Relaxed point defects in Na2PbS2 (P-3)

Each is one defect in a periodic cell, named by the atoms that it adds and removes. Nearby atoms may have rearranged, and its site needn't be the most stable one. Unless it was free, the lattice is the bulk crystal's, which may come from another functional.

Cl in place of one S atom (ClNa24Pb12S23, charge +1), loosely relaxed in r2SCAN:
60
Lattice="-7.7636 0 7.142 3.8818 -6.7235 7.142 0 13.4469 7.142" pbc="T T T"
Na -1.078 2.455 2.339
Na 1.075 -2.48 4.556
Na -2.636 0.284 4.602
Cl -1.106 2.414 5.065
S -1.476 -2.051 5.44
S -5.243 -0.279 5.428
S -1.249 6.513 5.404
Pb 0.155 4.834 7.008
Pb 0.078 -0.23 7.259
Pb -0.067 -4.559 7.422
Pb -0.057 9.011 7.393
Pb -3.932 2.234 7.484
S 1.201 6.832 8.808
S -2.414 8.859 8.848
S 0.975 -2.265 8.882
S -2.551 0.265 8.879
S -6.214 2.067 8.946
S 1.557 2.061 8.876
S -2.842 4.414 8.864
S 1.059 11.069 8.872
Na -1.035 2.433 9.631
Na -1.652 -2.16 9.724
Na -5.142 -0.321 9.726
Na 2.709 -0.282 9.703
Na -5.434 4.594 9.732
Na 2.402 4.563 9.742
Na -4.948 9.151 9.727
Na -1.527 11.352 9.725
Na -1.378 6.508 9.764
Na -2.326 -4.609 11.728
Na -2.643 0.317 11.701
Na 1.563 2.128 11.693
Na -2.797 4.296 11.707
Na 1.233 6.943 11.72
Na -6.446 7.046 11.671
Na -2.323 8.922 11.713
Na 1.041 -2.297 11.75
Na -6.206 2.144 11.81
S -4.931 -4.445 12.535
S -1.542 -2.055 12.533
S -1.025 2.346 12.524
S -5.246 -0.306 12.555
S 2.42 4.63 12.596
S -5.367 4.696 12.566
S -1.368 6.505 12.587
S -4.907 9.067 12.568
Pb -3.874 -2.259 13.952
Pb -0.011 4.436 14.025
Pb -3.884 11.218 14.02
Pb -3.778 6.73 14.226
Pb -0.061 0.045 14.321
Pb -3.863 2.242 14.566
S -2.479 0.263 15.983
S -2.788 4.381 15.991
S 1.311 6.983 16.028
S -2.399 8.757 16.032
Na -5.001 9.018 16.79
Na -1.255 6.424 16.885
Na -2.79 4.279 18.85
Pb -3.88 6.655 21.369
